Relaxed surfaces of CsCB4N3 (Cmcm)

Miller indices refer to the conventional cell with roughly a = 5.1 Å, b = 8.9 Å, c = 11.8 Å. A slab's termination, or an adsorbate's site, needn't be the most stable one. Unless it was free, the lattice is the bulk crystal's, which may come from another functional.

A (001) slab (16 B, 4 C, 4 Cs and 12 N atoms), relaxed in r2SCAN:
36
Lattice="5.1223 0 0 0 8.8647 0 0 0 28.4534" pbc="T T F"
Cs 0 1.123 8.623
C 2.561 3.093 10.998
B 1.274 3.853 11.06
B 3.848 3.853 11.06
N 1.28 5.324 11.088
N 3.842 5.324 11.088
B 0 6.058 11.126
B 2.561 6.069 11.105
N 0 3.114 11.22
N 2.561 7.548 11.246
C 0 7.551 11.227
B 2.561 1.634 11.288
B 1.29 8.28 11.31
B 3.833 8.28 11.31
N 1.28 0.901 11.423
N 3.842 0.901 11.423
B 0 1.652 11.418
Cs 2.561 4.526 14.064
Cs 0 8.771 14.39
B 2.561 2.781 17.036
N 1.281 3.532 17.031
N 3.842 3.532 17.031
B 1.271 5.017 17.144
B 3.851 5.017 17.144
N 2.561 1.318 17.234
B 0 2.798 17.165
N 0 5.749 17.207
C 2.561 5.747 17.227
B 0 7.228 17.348
B 2.561 7.239 17.327
B 1.287 0.58 17.393
B 3.836 0.58 17.393
N 1.281 7.973 17.365
N 3.841 7.973 17.365
C 0 1.339 17.455
Cs 2.561 3.309 19.83

A (131) slab (40 B, 10 C, 10 Cs and 30 N atoms), relaxed in r2SCAN with the first 36 atoms held:
90
Lattice="8.8702 0 0 4.4333 12.3417 0 0 0 28.4968" pbc="T T F"
C 3.571 4.236 11.948
B 9.487 4.237 11.944
B 5.055 4.235 11.953
N 8.004 4.236 11.951
Cs 8.867 1.062 12.369
B 3.809 10.228 12.795
N 5.293 10.229 12.788
B 8.241 10.23 12.785
C 9.726 10.229 12.791
B 2.829 3.97 13.206
N 5.789 3.971 13.2
B 7.26 3.971 13.198
N 10.223 3.97 13.203
Cs 8.867 6.967 13.621
B 6.034 9.964 14.037
N 7.51 9.964 14.039
B 10.473 9.963 14.045
N 11.944 9.963 14.043
B 5.053 3.706 14.448
N 3.57 3.705 14.455
C 8.008 3.706 14.452
B 9.492 3.704 14.457
Cs 4.433 0.531 14.873
B 3.808 9.699 15.289
C 5.292 9.698 15.295
B 8.246 9.697 15.299
N 9.73 9.698 15.292
N 1.356 3.44 15.704
B 2.827 3.441 15.702
N 5.789 3.439 15.707
B 7.266 3.439 15.71
Cs 4.433 6.436 16.125
B 6.04 9.432 16.549
N 7.511 9.432 16.547
B 10.471 9.434 16.541
N 11.947 9.433 16.543
Cs 8.682 8.142 7.855
N 5.671 5.251 8.235
N 10.295 5.641 8.33
B 2.636 5.291 8.644
B 6.94 5.268 8.597
N 7.631 11.008 9.009
N 11.886 11.009 8.963
B 6.347 10.956 9.331
Cs 4.437 1.636 9.372
B 10.67 10.89 9.39
N 3.586 4.81 9.493
B 5.056 4.858 9.465
B 9.519 5.121 9.497
C 8.028 5.164 9.508
C 5.267 10.777 10.24
B 12.648 10.764 10.212
B 8.237 10.72 10.298
N 9.696 10.697 10.316
B 2.789 4.521 10.749
N 5.795 4.53 10.708
B 7.272 4.628 10.737
N 10.205 4.596 10.705
Cs 4.499 7.514 11.16
B 6.027 10.495 11.546
N 7.495 10.483 11.54
N 11.961 10.484 11.513
B 10.499 10.461 11.58
B 5.049 3.105 16.902
B 9.465 3.088 16.89
C 3.56 3.112 16.956
N 7.996 3.08 16.956
B 8.261 9.146 17.749
B 3.828 9.148 17.754
N 5.302 9.096 17.799
C 9.75 9.167 17.811
N 1.324 2.669 18.121
N 5.816 2.67 18.109
B 2.799 2.623 18.176
B 7.313 2.6 18.219
B 4.745 2.323 18.897
B 9.186 2.364 19.031
N 7.484 8.794 18.982
N 11.979 8.783 19.003
B 5.994 8.594 19.065
B 10.493 8.764 19.066
N 3.539 2.031 19.342
C 7.925 2.094 19.54
Cs 6.084 11.807 19.549
B 8.533 8.581 19.849
B 4.102 8.326 19.88
Cs 10.618 11.818 20.122
C 5.38 8.016 20.321
N 9.753 8.48 20.326
Cs 7.183 5.391 20.57

A (201) slab (40 B, 10 C, 10 Cs and 30 N atoms), relaxed in r2SCAN with the first 28 atoms held:
90
Lattice="8.8647 0 0 4.4324 12.342 0 0 0 28.9223" pbc="T T F"
Cs 8.865 5.905 12.582
B 3.45 2.689 13.201
N 4.926 2.687 13.208
B 7.883 2.685 13.216
N 9.358 2.687 13.209
B 3.203 8.858 13.208
N 6.151 8.858 13.208
B 7.624 8.858 13.208
C 10.584 8.858 13.208
Cs 8.865 11.811 13.835
B 1.229 2.421 14.461
C 2.713 2.421 14.461
B 5.673 2.421 14.461
N 7.146 2.421 14.461
N 3.939 8.592 14.461
B 5.414 8.594 14.453
N 8.371 8.592 14.461
B 9.847 8.591 14.469
Cs 4.432 5.374 15.087
B 3.45 2.154 15.721
N 4.926 2.155 15.714
B 7.883 2.157 15.706
N 9.358 2.156 15.714
B 3.191 8.326 15.714
C 6.151 8.326 15.714
B 7.635 8.326 15.714
N 10.583 8.326 15.714
Cs 4.432 11.279 16.34
N 5.079 4.279 8.299
Cs 7.002 6.622 8.265
B 3.822 4.09 8.543
Cs 6.342 0.714 9.02
C 2.701 3.704 9.346
N 8.436 9.407 9.351
B 5.795 3.816 9.527
N 7.209 3.791 9.515
N 3.839 10.07 9.559
B 1.402 3.549 9.802
B 9.654 9.49 9.801
B 5.093 9.712 9.785
C 6.169 9.294 10.625
B 7.662 9.284 10.618
B 3.478 3.325 10.718
N 4.93 3.341 10.716
B 7.837 3.311 10.686
N 9.362 3.262 10.764
N 10.611 9.488 10.761
B 12.072 9.55 10.758
C 7.145 2.868 11.934
N 2.718 2.971 11.932
N 8.354 9.105 11.932
Cs 4.955 12.231 11.916
B 1.256 2.966 12.013
B 5.654 2.959 11.957
B 5.418 9.062 11.953
B 9.82 9.135 11.999
N 3.949 9.167 11.972
C 7.144 1.835 16.947
B 1.257 1.893 16.913
N 3.941 8.04 16.939
B 5.657 1.843 16.965
N 2.722 1.879 16.982
B 5.418 8.028 16.982
N 8.372 8.1 16.951
B 9.84 8.122 16.98
N 9.361 1.54 18.144
N 4.931 1.539 18.216
B 7.828 1.454 18.221
B 3.485 1.564 18.212
N 6.154 7.718 18.218
B 3.196 7.779 18.164
B 7.619 7.854 18.177
C 10.575 7.889 18.253
Cs 8.333 4.646 18.504
B 1.396 1.299 19.12
B 5.802 1.121 19.427
N 7.211 1.052 19.415
N 3.974 7.363 19.381
B 5.472 7.234 19.481
N 8.34 7.598 19.459
B 9.825 7.556 19.525
C 2.698 1.218 19.589
B 2.922 7.175 20.247
B 7.357 7.133 20.343
B 3.814 0.849 20.407
N 5.072 0.738 20.685
C 6.123 6.633 20.722
N 10.571 7.143 20.748
Cs 11.244 10.585 20.77
Cs 4.619 4.101 21.395

A (100) slab (40 B, 10 C, 10 Cs and 30 N atoms), relaxed in r2SCAN:
90
Lattice="8.8702 0 0 0 12.0734 0 0 0 28.7682" pbc="T T F"
N 0.743 9.055 7.936
N 5.001 9.055 7.894
Cs 0.125 0.29 8.182
Cs 0.125 5.747 8.182
B 3.777 9.055 8.311
B 8.332 9.055 8.257
C 1.522 3.018 9.084
N 6.028 3.018 9.23
B 1.364 9.055 9.244
B 5.758 9.055 9.15
C 7.251 9.055 9.175
N 2.819 9.055 9.282
B 2.802 3.018 9.619
B 7.232 3.018 9.76
B 0.914 3.018 10.492
B 5.289 3.018 10.518
N 0.614 9.055 10.515
N 5.067 9.055 10.494
B 8.013 9.055 10.503
N 3.799 3.018 10.603
N 8.293 3.018 10.634
B 3.602 9.055 10.555
Cs 4.464 6.044 11.566
Cs 4.464 12.066 11.566
N 1.604 3.018 11.835
C 6.024 3.018 11.842
B 1.35 9.055 11.788
C 2.838 9.055 11.807
B 5.81 9.055 11.778
N 7.276 9.055 11.773
B 3.067 3.018 11.915
B 7.518 3.018 11.923
B 0.866 3.018 13.124
B 5.298 3.018 13.144
N 0.617 9.055 13.062
B 3.583 9.055 13.086
N 5.059 9.055 13.056
B 8.013 9.055 13.054
N 3.824 3.018 13.161
N 8.259 3.018 13.165
B 1.37 9.055 14.329
B 5.794 9.055 14.331
C 7.277 9.055 14.35
Cs 0.004 0 14.384
C 1.6 3.018 14.419
B 3.084 3.018 14.438
N 6.036 3.018 14.413
B 7.507 3.018 14.439
Cs 0.004 6.037 14.384
N 2.842 9.055 14.355
N 0.618 9.055 15.603
B 3.58 9.055 15.624
N 5.053 9.055 15.608
B 8.012 9.055 15.644
B 0.864 3.018 15.714
N 3.819 3.018 15.712
B 5.294 3.018 15.682
N 8.26 3.018 15.707
B 1.36 9.055 16.845
C 2.854 9.055 16.926
B 5.81 9.055 16.853
N 7.274 9.055 16.933
N 1.602 3.018 16.995
B 3.068 3.018 16.99
C 6.04 3.018 16.961
B 7.528 3.018 16.98
Cs 4.414 0.007 17.202
Cs 4.414 6.029 17.202
N 0.585 9.055 18.135
B 5.275 3.018 18.213
B 3.589 9.055 18.25
N 5.078 9.055 18.165
B 0.865 3.018 18.265
N 3.811 3.018 18.274
N 8.263 3.018 18.253
B 7.963 9.055 18.276
B 1.646 9.055 19.009
B 6.075 9.055 19.149
N 6.058 3.018 19.486
B 7.514 3.018 19.524
N 2.85 9.055 19.538
C 1.627 3.018 19.593
B 3.12 3.018 19.618
C 7.355 9.055 19.684
B 0.545 3.018 20.511
B 5.101 3.018 20.458
Cs 8.753 6.327 20.586
Cs 8.753 11.784 20.586
N 8.134 3.018 20.832
N 3.877 3.018 20.874

A (201) slab (40 B, 10 C, 10 Cs and 30 N atoms), relaxed in r2SCAN with the first 36 atoms held:
90
Lattice="8.8647 0 0 4.4324 12.342 0 0 0 28.2883" pbc="T T F"
Cs 4.432 5.374 11.948
B 3.45 2.154 12.582
N 4.926 2.155 12.575
B 7.883 2.157 12.567
N 9.358 2.156 12.574
B 3.191 8.326 12.574
C 6.151 8.326 12.574
B 7.635 8.326 12.574
N 10.583 8.326 12.574
Cs 4.432 11.279 13.201
B 1.241 1.89 13.827
N 2.714 1.89 13.827
B 5.662 1.89 13.827
C 7.146 1.89 13.827
N 3.939 8.061 13.827
B 5.414 8.059 13.835
N 8.371 8.061 13.827
B 9.847 8.062 13.82
Cs 8.865 4.842 14.453
B 3.45 1.626 15.072
N 4.926 1.624 15.08
B 7.883 1.622 15.087
N 9.358 1.624 15.08
B 3.203 7.795 15.08
N 6.151 7.795 15.08
B 7.624 7.795 15.08
C 10.584 7.795 15.08
Cs 8.865 10.748 15.706
B 1.229 1.358 16.333
C 2.713 1.358 16.333
B 5.673 1.358 16.333
N 7.146 1.358 16.333
N 3.939 7.529 16.332
B 5.414 7.531 16.325
N 8.371 7.529 16.333
B 9.847 7.528 16.34
Cs 8.323 0.151 7.632
Cs 8.753 5.694 8.464
C 7.224 2.917 8.584
N 2.725 2.861 8.717
N 8.261 8.998 8.777
N 4.012 9.599 8.897
B 5.942 2.826 9.107
B 9.539 9.026 9.109
B 1.519 2.748 9.226
B 5.221 9.257 9.239
B 7.83 2.649 9.972
B 3.463 2.654 9.995
C 10.618 8.932 10.029
N 4.949 2.639 10.072
N 9.323 2.597 10.089
N 6.177 8.83 10.102
B 7.635 8.763 10.059
B 12.103 9.062 10.059
Cs 8.689 11.798 10.769
C 2.728 2.414 11.296
N 7.145 2.409 11.287
N 8.382 8.535 11.311
B 9.858 8.565 11.324
N 3.925 8.655 11.319
B 1.235 2.385 11.364
B 5.683 2.393 11.359
B 5.387 8.597 11.365
B 3.481 1.06 17.535
B 3.178 7.196 17.517
B 7.63 7.243 17.541
N 4.944 1.022 17.582
N 0.486 1.132 17.58
B 7.882 1.152 17.587
N 10.578 7.183 17.585
C 6.14 7.291 17.606
N 2.687 0.8 18.786
B 1.233 0.939 18.836
B 5.395 6.846 18.838
N 8.401 6.832 18.755
N 3.911 6.868 18.778
B 5.639 0.759 18.887
C 7.119 0.92 18.9
B 9.892 6.72 18.859
Cs 4.357 10.007 19.154
Cs 4.459 3.764 19.332
B 7.335 6.577 19.574
B 3.643 0.53 19.715
B 2.904 6.512 19.683
B 8.202 0.854 19.815
N 4.875 0.462 20.11
N 0.616 0.836 20.142
C 10.52 6.152 20.142
N 6.123 6.358 20.051
Cs 8.783 3.951 21.215

A (100) slab (40 B, 10 C, 10 Cs and 30 N atoms), relaxed in r2SCAN with the first 36 atoms held:
90
Lattice="8.8647 0 0 0 12.0734 0 0 0 27.913" pbc="T T F"
Cs 4.432 0 12.04
B 1.229 3.018 12.04
C 2.713 3.018 12.04
B 5.673 3.018 12.04
N 7.146 3.018 12.04
Cs 4.432 6.037 12.04
N 1.719 9.055 12.04
B 3.191 9.055 12.04
C 6.151 9.055 12.04
B 7.635 9.055 12.04
N 0.493 3.018 13.32
B 3.45 3.018 13.328
N 4.926 3.018 13.32
B 7.883 3.018 13.312
B 0.982 9.055 13.312
N 3.939 9.055 13.32
B 5.414 9.055 13.328
N 8.371 9.055 13.32
Cs 0 0 14.601
B 1.241 3.018 14.601
N 2.714 3.018 14.601
B 5.662 3.018 14.601
C 7.146 3.018 14.601
Cs 0 6.037 14.601
C 1.719 9.055 14.601
B 3.203 9.055 14.601
N 6.151 9.055 14.601
B 7.624 9.055 14.601
N 0.493 3.018 15.882
B 3.45 3.018 15.873
N 4.926 3.018 15.881
B 7.883 3.018 15.889
B 0.982 9.055 15.889
N 3.939 9.055 15.881
B 5.414 9.055 15.873
N 8.371 9.055 15.882
Cs 0 0 7.769
Cs 0 6.037 7.769
N 4.881 3.018 8.144
N 3.984 9.055 8.144
N 0.613 3.018 8.189
N 8.252 9.055 8.189
B 8.203 3.018 8.544
B 0.662 9.055 8.544
B 3.655 3.018 8.56
B 5.21 9.055 8.56
B 5.627 3.018 9.411
C 7.117 3.018 9.439
C 1.748 9.055 9.439
B 3.238 9.055 9.411
B 1.24 3.018 9.503
N 2.693 3.018 9.524
N 6.172 9.055 9.524
B 7.625 9.055 9.503
N 4.94 3.018 10.749
N 3.925 9.055 10.749
N 0.489 3.018 10.77
B 3.479 3.018 10.796
B 7.884 3.018 10.77
B 0.98 9.055 10.77
B 5.386 9.055 10.796
N 8.375 9.055 10.77
B 1.24 3.018 17.118
B 5.688 3.018 17.122
B 3.177 9.055 17.122
B 7.624 9.055 17.118
C 2.734 3.018 17.183
N 7.149 3.018 17.187
N 1.715 9.055 17.187
C 6.13 9.055 17.183
Cs 4.432 0 17.564
Cs 4.432 6.037 17.564
N 0.469 3.018 18.4
N 4.961 3.018 18.434
N 3.904 9.055 18.434
N 8.396 9.055 18.4
B 3.47 3.018 18.508
B 7.84 3.018 18.538
B 1.024 9.055 18.538
B 5.394 9.055 18.508
B 1.518 3.018 19.288
B 7.347 9.055 19.288
B 5.962 3.018 19.419
B 2.902 9.055 19.419
N 2.73 3.018 19.795
N 6.135 9.055 19.795
C 7.246 3.018 19.947
C 1.619 9.055 19.947
Cs 0 0 20.575
Cs 0 6.037 20.575
